Relaxed crystal structures

NbS2Br2 (C2/m), relaxed in PBE:
{"group": "C2/m", "cell": {"a": 6.714, "b": 11.446, "c": 8.641, "beta": 116.26}, "sites": [["Nb", "4g", 0, 0.126, 0], ["S", "4i", 0.3361, 0, 0.1117], ["S", "4i", 0.1753, 0, 0.2626], ["Br", "8j", 0.8033, 0.2045, 0.1998]]}

Cs5Nb2S4Br9 (Immm), relaxed in PBE:
{"group": "Immm", "cell": {"a": 7.774, "b": 11.184, "c": 17.079}, "sites": [["Cs", "8l", 0, 0.224, 0.3377], ["Cs", "2d", 0.5, 0, 0.5], ["Nb", "4i", 0, 0, 0.0856], ["S", "8n", 0.2267, 0.0906, 0], ["Br", "8m", 0.2383, 0, 0.2019], ["Br", "8l", 0, 0.2446, 0.1263], ["Br", "2c", 0.5, 0.5, 0]]}

WSBr4 (P-1), relaxed in PBE:
{"group": "P-1", "cell": {"a": 7.178, "b": 9.119, "c": 8.375, "alpha": 100.17, "beta": 80.95, "gamma": 75.94}, "sites": [["W", "2i", 0.8626, 0.2707, 0.2258], ["S", "2i", 0.6913, 0.5023, 0.3118], ["Br", "2i", 0.7966, 0.1954, 0.9467], ["Br", "2i", 1.0226, 0.2159, 0.4563], ["Br", "2i", 0.1796, 0.2901, 0.0844], ["Br", "2i", 0.6404, 0.1202, 0.3176]]}

MoSBr (F-43m), relaxed in PBE:
{"group": "F-43m", "cell": {"a": 10.068}, "sites": [["Mo", "16e", 0.098, 0.098, 0.098], ["S", "16e", 0.8691, 0.8691, 0.8691], ["Br", "16e", 0.3712, 0.3712, 0.3712]]}

IrSBr (F-43m), relaxed in PBE:
{"group": "F-43m", "cell": {"a": 10.521}, "sites": [["Ir", "16e", 0.1171, 0.1171, 0.1171], ["S", "16e", 0.8981, 0.8981, 0.8981], ["Br", "16e", 0.3676, 0.3676, 0.3676]]}

PtSBr2 (P-4m2), relaxed in PBE:
{"group": "P-4m2", "cell": {"a": 7.484, "c": 10.305}, "sites": [["Pt", "4j", 0.2382, 0, 0.1162], ["S", "4j", 0.2057, 0, 0.8868], ["Br", "4j", 0.2449, 0, 0.3569], ["Br", "4k", 0.2273, 0.5, 0.8901]]}

Re3S4Br (P-1), relaxed in PBE:
{"group": "P-1", "cell": {"a": 6.44, "b": 6.481, "c": 9.964, "alpha": 99.43, "beta": 77.41, "gamma": 93.76}, "sites": [["Re", "2i", 0.2442, 0.9543, 0.0586], ["Re", "2i", 0.1047, 0.2627, 0.9676], ["Re", "2i", 0.8764, 0.1141, 0.1841], ["S", "2i", 0.2086, 0.3008, 0.1887], ["S", "2i", 0.0143, 0.8189, 0.2497], ["S", "2i", 0.7443, 0.3851, 0.0849], ["S", "2i", 0.5634, 0.8935, 0.1533], ["Br", "2i", 0.7131, 0.2661, 0.4276]]}

Re3S2Br5 (R3), relaxed in PBE:
{"group": "R3", "cell": {"a": 10.096, "c": 23.462}, "sites": [["Re", "9b", 0.149, 0.9992, 0.0451], ["Re", "9b", 0.8509, 0.0012, 0.9541], ["S", "3a", 0, 0, 0.1254], ["S", "9b", 0.2744, 0.9978, 0.9577], ["Br", "3a", 0, 0, 0.8643], ["Br", "9b", 0.7034, 0.0015, 0.0452], ["Br", "9b", 0.3533, 0.9974, 0.1066], ["Br", "9b", 0.6502, 0.0044, 0.8925]]}

Re3S2Br5 (P-1), no spin, relaxed in PBE:
{"group": "P-1", "cell": {"a": 9.625, "b": 9.921, "c": 9.777, "alpha": 63.04, "beta": 64.34, "gamma": 63.13}, "sites": [["Re", "2i", 0.1921, 0.8984, 0.0549], ["Re", "2i", 0.0471, 0.1917, 0.8983], ["Re", "2i", 0.8942, 0.055, 0.1874], ["S", "2i", 0.1207, 0.1298, 0.1264], ["S", "2i", 0.2256, 0.6871, 0.9725], ["Br", "2i", 0.9547, 0.2401, 0.6548], ["Br", "2i", 0.6496, 0.9683, 0.2315], ["Br", "2i", 0.4537, 0.7576, 0.1296], ["Br", "2i", 0.1128, 0.4466, 0.7568], ["Br", "2i", 0.7502, 0.1247, 0.4409]]}

Re3S2Br5 (I4), no spin, relaxed in PBE:
{"group": "I4", "cell": {"a": 9.613, "c": 15.971}, "sites": [["Re", "8c", 0.1719, 0.9106, 0.003], ["Re", "2a", 0, 0, 0.1165], ["Re", "2a", 0, 0, 0.8841], ["S", "8c", 0.238, 0.075, 0.1058], ["Br", "8c", 0.2573, 0.0813, 0.8819], ["Br", "8c", 0.4008, 0.7896, 0.0067], ["Br", "2a", 0, 0, 0.2743], ["Br", "2a", 0, 0, 0.7275]]}

Re3S2I3Br2 (P-1), no spin, relaxed in PBE:
{"group": "P-1", "cell": {"a": 9.908, "b": 11.063, "c": 9.922, "alpha": 59.58, "beta": 63.93, "gamma": 54.65}, "sites": [["Re", "2i", 0.2055, 0.8965, 0.0572], ["Re", "2i", 0.0106, 0.1917, 0.9027], ["Re", "2i", 0.8863, 0.0464, 0.1899], ["S", "2i", 0.0943, 0.1181, 0.1338], ["S", "2i", 0.277, 0.6952, 0.9691], ["I", "2i", 0.9105, 0.2642, 0.6348], ["I", "2i", 0.648, 0.9572, 0.2422], ["I", "2i", 0.5122, 0.7382, 0.1404], ["Br", "2i", 0.0179, 0.451, 0.7831], ["Br", "2i", 0.7336, 0.1192, 0.4397]]}

Re3S2I3Br2 (P-1), relaxed in PBE:
{"group": "P-1", "cell": {"a": 9.922, "b": 11.26, "c": 9.902, "alpha": 58.84, "beta": 64.1, "gamma": 53.61}, "sites": [["Re", "2i", 0.208, 0.8957, 0.0585], ["Re", "2i", 0.0053, 0.1919, 0.9027], ["Re", "2i", 0.8865, 0.0436, 0.1909], ["S", "2i", 0.092, 0.115, 0.1359], ["S", "2i", 0.2837, 0.6968, 0.9695], ["I", "2i", 0.902, 0.2683, 0.6323], ["I", "2i", 0.6513, 0.9549, 0.242], ["I", "2i", 0.5186, 0.7363, 0.1435], ["Br", "2i", 0.0051, 0.4516, 0.7832], ["Br", "2i", 0.7336, 0.1129, 0.4418]]}
